Relaxed structures from a DFT study of the aqueous equilibrium [Fe(C2H3O2)(H2O)5]²⁺ + C2H3O2⁻ ⇌ [Fe(C2H3O2)2(H2O)4]⁺ + H2O; ligand, in any protonation state: acetate

They can include metastable forms and fragments. Learned potentials proposed many of the starting structures.

A dissolved species (4 C, 1 Fe, 14 H and 8 O atoms, charge +1, sextet), relaxed in B3LYP-D4 in a continuum of water:
27
pbc="F F F"
Fe 0.064 -0.553 0.168
O -0.623 0.996 1.107
C -1.164 1.201 2.272
C -1.648 2.602 2.521
O -1.276 0.303 3.126
H -0.811 3.304 2.383
H -2.063 2.703 3.53
H -2.414 2.855 1.771
O 1.382 -1.197 -2.854
C 1.023 -0.028 -2.627
C 1.212 1.073 -3.633
O 0.46 0.328 -1.51
H 1.684 0.695 -4.548
H 0.233 1.518 -3.869
H 1.833 1.866 -3.188
O 0.577 -2.39 -0.693
O -0.088 -1.672 1.93
O -1.907 -1.03 -0.399
O 2.052 -0.195 0.771
H 0.983 -2.134 -1.579
H 1.231 -2.921 -0.209
H -0.586 -2.503 1.854
H -0.598 -1.066 2.553
H -2.595 -0.807 0.251
H -2.063 -1.955 -0.656
H 2.712 -0.215 0.057
H 2.392 -0.777 1.472

A dissolved species (4 C, 1 Fe, 12 H and 7 O atoms, charge +1, sextet), relaxed in B3LYP-D4 in a continuum of water:
24
pbc="F F F"
Fe 0.069 -0.196 -0.233
O -0.356 -1.97 0.902
C -0.674 -1.271 1.917
C -1.169 -1.886 3.181
O -0.573 -0.007 1.78
H -2.271 -1.897 3.141
H -0.865 -1.282 4.047
H -0.812 -2.92 3.277
O 0.822 0.952 -1.871
C 0.519 2.04 -1.282
C 0.732 3.37 -1.92
O -0.008 1.924 -0.128
H -0.199 3.643 -2.445
H 0.931 4.135 -1.157
H 1.546 3.324 -2.654
O 2.039 -0.249 0.454
O 0.372 -1.706 -1.681
O -1.888 -0.108 -0.935
H 2.73 -0.269 -0.231
H 1.011 -1.5 -2.384
H -2.305 -0.959 -1.157
H 0.61 -2.583 -1.333
H 2.259 -0.956 1.084
H -2.521 0.37 -0.373

A dissolved species (4 C, 1 Fe, 14 H and 8 O atoms, charge +1, sextet), relaxed in B3LYP-D4 in a continuum of water:
27
pbc="F F F"
Fe -0.077 0.141 -0.076
O 1.677 0.876 -0.503
C 2.878 0.391 -0.608
C 3.94 1.37 -1.023
O 3.14 -0.804 -0.379
H 3.658 1.825 -1.986
H 3.99 2.182 -0.281
H 4.918 0.881 -1.109
O -2.117 -0.48 2.515
C -2.527 -0.81 1.386
C -3.852 -1.492 1.191
O -1.846 -0.586 0.303
H -3.692 -2.455 0.681
H -4.481 -0.874 0.532
H -4.36 -1.653 2.15
O 0.808 -1.704 0.283
O -0.929 2.026 -0.447
O -0.36 -0.403 -2.094
O 0.13 0.66 1.918
H 0.465 -2.439 -0.253
H 1.778 -1.567 0.033
H -0.405 2.635 -0.995
H -1.829 2.03 -0.815
H -1.282 -0.429 -2.402
H 0.132 0.123 -2.748
H 0.921 0.31 2.361
H -0.679 0.249 2.364

A dissolved species (4 C, 1 Fe, 12 H and 7 O atoms, charge +1, sextet), relaxed in B3LYP-D4 in a continuum of water:
24
pbc="F F F"
Fe 0.048 -0.189 -0.234
O -0.338 -1.975 0.888
C -0.606 -1.293 1.929
C -1.053 -1.933 3.2
O -0.501 -0.029 1.813
H -0.769 -1.319 4.064
H -0.644 -2.949 3.286
H -2.154 -2.003 3.171
O 0.744 0.98 -1.884
C 0.514 2.06 -1.25
C 0.734 3.4 -1.865
O 0.054 1.928 -0.069
H 1.539 3.356 -2.611
H -0.198 3.69 -2.378
H 0.951 4.149 -1.093
O 2.051 -0.331 0.338
O 0.217 -1.665 -1.738
O -1.942 -0.038 -0.823
H 2.701 -0.221 -0.377
H 0.819 -1.456 -2.472
H -2.375 -0.87 -1.079
H 0.442 -2.561 -1.436
H 2.305 -1.137 0.82
H -2.541 0.406 -0.199

A dissolved species (4 C, 1 Fe, 14 H and 8 O atoms, charge +1, sextet), relaxed in B3LYP-D4 in a continuum of water:
27
pbc="F F F"
Fe -0.572 0.016 -0.118
O 0.876 -0.977 -0.937
C 0.96 -1.87 -1.879
C 2.334 -2.433 -2.113
O -0.025 -2.237 -2.545
H 3.033 -1.61 -2.324
H 2.68 -2.928 -1.192
H 2.331 -3.149 -2.944
O 0.483 0.917 1.235
C 0.246 1.833 2.128
C 1.445 2.302 2.903
O -0.892 2.293 2.331
H 2.191 2.709 2.202
H 1.908 1.44 3.409
H 1.166 3.065 3.64
O -0.306 1.686 -1.374
O -1.872 -0.675 -1.604
O -2.307 0.823 0.726
O -0.954 -1.651 1.113
H -0.226 2.543 -0.92
H -0.979 1.805 -2.067
H -2.692 -1.092 -1.289
H -1.333 -1.378 -2.084
H -1.96 1.504 1.382
H -2.905 1.281 0.111
H -1.846 -1.697 1.498
H -0.784 -2.52 0.711

A dissolved species (4 C, 1 Fe, 12 H and 7 O atoms, charge +1, sextet), relaxed in B3LYP-D4 in a continuum of water:
24
pbc="F F F"
Fe -0.35 -0.292 -0.051
O 0.03 1.444 -0.743
C 0.145 2.648 -0.244
C 0.43 3.73 -1.244
O 0.024 2.874 0.969
H 0.52 4.706 -0.753
H -0.381 3.754 -1.989
H 1.36 3.488 -1.781
O -0.302 -2.268 0.736
C 0.967 -2.206 0.782
C 1.802 -3.308 1.337
O 1.495 -1.12 0.354
H 1.981 -3.086 2.403
H 2.774 -3.348 0.828
H 1.276 -4.268 1.263
O -2.428 -0.392 -0.084
O -0.279 -1.065 -1.992
O -0.457 0.476 1.864
H -0.556 -0.461 -2.702
H -2.87 0.068 -0.819
H -0.319 1.467 1.743
H -0.749 -1.903 -2.144
H -1.304 0.351 2.324
H -2.809 -1.288 -0.057

A dissolved species (4 C, 1 Fe, 14 H and 8 O atoms, charge +1, sextet), relaxed in B3LYP-D4 in a continuum of water:
27
pbc="F F F"
Fe -0.378 -0.541 -0.087
O -0.112 0.732 1.347
C -0.376 0.742 2.621
C 0.009 2 3.348
O -0.909 -0.219 3.203
H -0.536 2.85 2.907
H 1.083 2.189 3.201
H -0.219 1.922 4.418
O 0.433 0.492 -1.515
C 1.584 0.472 -2.12
C 1.744 1.467 -3.235
O 2.495 -0.313 -1.802
H 0.973 1.28 -3.999
H 2.742 1.4 -3.685
H 1.574 2.482 -2.842
O 1.424 -1.517 0.223
O -2.277 0.3 -0.437
O -0.98 -1.972 -1.543
O -1.188 -1.926 1.265
H 1.385 -2.487 0.178
H 2.009 -1.198 -0.536
H -2.911 -0.256 -0.921
H -2.744 0.627 0.351
H -1.129 -2.884 -1.24
H -0.396 -2.035 -2.318
H -1.194 -1.415 2.134
H -2.106 -2.19 1.084

A dissolved species (4 C, 1 Fe, 14 H and 8 O atoms, charge +1, sextet), relaxed in B3LYP-D4 in a continuum of water:
27
pbc="F F F"
Fe -0.197 -0.076 -0.076
O -0.401 1.532 -1.161
C 0.197 2.006 -2.211
C -0.27 3.359 -2.671
O 1.098 1.385 -2.806
H -0.137 4.084 -1.854
H 0.283 3.688 -3.56
H -1.347 3.312 -2.894
O -0.055 -1.687 1.008
C 0.665 -2.048 2.028
C 0.37 -3.415 2.577
O 1.541 -1.315 2.522
H 0.502 -4.162 1.778
H -0.684 -3.458 2.892
H 1.025 -3.651 3.425
O 1.368 0.776 1.002
O -1.584 0.732 1.289
O -1.772 -0.967 -1.14
O 1.161 -0.82 -1.452
H 1.152 1.607 1.456
H 1.574 0.086 1.712
H -1.676 1.701 1.277
H -1.451 0.483 2.22
H -2.269 -1.665 -0.68
H -2.433 -0.357 -1.511
H 2.023 -1.085 -1.089
H 1.316 -0.046 -2.083

A dissolved species (4 C, 1 Fe, 12 H and 7 O atoms, charge +1, sextet), relaxed in B3LYP-D4 in a continuum of water:
24
pbc="F F F"
Fe -0.404 -0.3 -0.101
O 0.102 1.435 -0.741
C 0.178 2.627 -0.216
C 0.578 3.723 -1.16
O -0.066 2.84 0.983
H 0.615 4.691 -0.648
H -0.141 3.761 -1.993
H 1.564 3.484 -1.591
O -0.271 -2.277 0.655
C 0.996 -2.166 0.717
C 1.864 -3.245 1.266
O 1.484 -1.055 0.311
H 1.986 -3.056 2.346
H 2.857 -3.219 0.798
H 1.39 -4.227 1.137
O -2.475 -0.346 -0.261
O -0.361 -1.052 -2.038
O -0.63 0.45 1.79
H -0.74 -0.495 -2.741
H -2.865 -1.014 -0.852
H -0.487 1.447 1.695
H -0.709 -1.95 -2.176
H -1.468 0.302 2.261
H -2.997 -0.359 0.559

A dissolved species (4 C, 1 Fe, 12 H and 7 O atoms, charge +1, sextet), relaxed in B3LYP-D4 in a continuum of water:
24
pbc="F F F"
Fe -0.322 -0.282 -0.057
O 0.041 1.459 -0.743
C 0.126 2.667 -0.247
C 0.39 3.753 -1.248
O -0.001 2.892 0.966
H 0.448 4.733 -0.76
H -0.413 3.751 -2.001
H 1.332 3.535 -1.775
O -0.316 -2.252 0.76
C 0.954 -2.221 0.784
C 1.775 -3.33 1.345
O 1.501 -1.155 0.326
H 2.006 -3.076 2.394
H 2.724 -3.42 0.8
H 1.216 -4.274 1.327
O -2.399 -0.355 -0.103
O -0.245 -1.053 -2.003
O -0.408 0.481 1.861
H -0.774 -0.58 -2.668
H -2.833 0.162 -0.805
H -0.301 1.476 1.741
H -0.466 -1.995 -2.1
H -1.24 0.329 2.341
H -2.795 -1.244 -0.134

A dissolved species with 12 outer waters (4 C, 1 Fe, 38 H and 20 O atoms, charge +1, sextet), relaxed in B3LYP-D4 in a continuum of water:
63
pbc="F F F"
Fe 0.502 -1.153 0.193
O 2.359 -0.54 -0.13
C 3.346 -1.095 -0.772
C 4.507 -0.19 -1.082
O 3.345 -2.295 -1.094
H 4.144 0.736 -1.549
H 4.998 0.089 -0.136
H 5.232 -0.69 -1.735
O -1.829 -1.215 2.608
C -2.185 -1.638 1.487
C -3.627 -1.929 1.18
O -1.35 -1.83 0.519
H -3.715 -2.89 0.655
H -3.992 -1.145 0.496
H -4.236 -1.928 2.092
O 1.25 -3.122 0.27
O -0.165 0.778 0.07
O 0.153 -1.442 -1.808
O 0.76 -0.927 2.245
H 0.58 -3.751 -0.115
H 2.047 -3.071 -0.33
H 0.342 1.345 -0.595
H -1.129 0.888 -0.207
H -0.803 -1.296 -2.072
H 0.711 -0.871 -2.417
H 1.301 -1.671 2.631
H -0.169 -1.022 2.603
O -2.4 -1.006 -2.395
H -2.562 -0.766 -3.319
H -2.579 -0.184 -1.875
O -2.48 1.446 3.27
H -1.596 1.813 3.054
H -2.353 0.481 3.154
O 0.925 2.28 -1.781
H 0.144 2.825 -2.021
H 1.64 2.886 -1.457
O 1.621 0.158 -3.315
H 1.4 1.01 -2.861
H 1.304 0.257 -4.224
O -4.213 1.844 1.199
H -3.601 1.768 1.977
H -4.526 2.76 1.209
O 2.937 1.828 1.314
H 2.728 1.003 0.825
H 2.115 2.03 1.802
O 3.029 3.619 -0.736
H 3.05 3.031 0.064
H 2.874 4.512 -0.393
O -2.567 1.241 -0.854
H -3.215 1.496 -0.145
H -2.354 2.057 -1.357
O 2.232 -3.071 2.888
H 1.947 -3.404 2.011
H 1.852 -3.687 3.533
O -1.565 3.433 -2.277
H -1.737 4.306 -1.887
H -1.836 3.52 -3.206
O -0.946 -4.419 -0.559
H -1.045 -4.505 -1.52
H -1.396 -3.58 -0.333
O 0.235 2.02 2.514
H 0.044 1.608 1.639
H 0.518 1.263 3.052

A dissolved species with 12 outer waters (4 C, 1 Fe, 36 H and 19 O atoms, charge +1, sextet), relaxed in B3LYP-D4 in a continuum of water:
60
pbc="F F F"
Fe 0.066 0.708 0.25
O 0.041 -0.845 1.766
C -0.198 0 2.692
C -0.409 -0.449 4.101
O -0.255 1.216 2.345
H -0.57 0.403 4.771
H 0.465 -1.032 4.428
H -1.282 -1.12 4.129
O 0.29 1.742 -1.657
C -0.043 2.843 -1.133
C -0.222 4.088 -1.936
O -0.258 2.828 0.127
H 0.346 4.033 -2.873
H -1.295 4.176 -2.18
H 0.067 4.971 -1.35
O 2.081 0.917 0.528
O 0.358 -0.928 -0.988
O -1.935 0.448 -0.046
H 2.553 1.049 -0.34
H 0.813 -0.751 -1.855
H -2.247 -0.511 -0.047
H 0.781 -1.739 -0.601
H 2.49 0.071 0.9
H -2.558 0.966 0.555
O -2.808 -2.039 -0.051
H -2.178 -2.611 0.456
H -2.807 -2.395 -0.952
O -2.566 1.12 -2.729
H -2.325 0.903 -1.802
H -3.375 0.615 -2.901
O -3.573 1.831 1.472
H -3.549 1.511 2.387
H -3.166 2.736 1.503
O 3.231 -1.328 1.281
H 2.636 -2.031 0.939
H 3.964 -1.282 0.62
O 1.447 -3.154 0.104
H 1.727 -3.866 -0.49
H 0.644 -3.479 0.579
O 3.39 0.943 -1.826
H 3.703 1.762 -2.239
H 2.761 0.532 -2.469
O -2.297 4.232 1.307
H -1.998 4.613 2.146
H -1.49 3.838 0.902
O -0.55 0.758 -4.571
H -1.285 0.852 -3.915
H -0.925 0.242 -5.3
O 5.065 -0.988 -0.757
H 4.568 -0.258 -1.195
H 5.921 -0.604 -0.514
O -0.914 -3.344 1.433
H -1.149 -3.872 2.232
H -0.598 -2.469 1.757
O -1.586 -4.869 3.633
H -2.331 -4.502 4.135
H -0.864 -4.926 4.28
O 1.55 -0.401 -3.338
H 0.803 0.013 -3.85
H 1.846 -1.165 -3.856
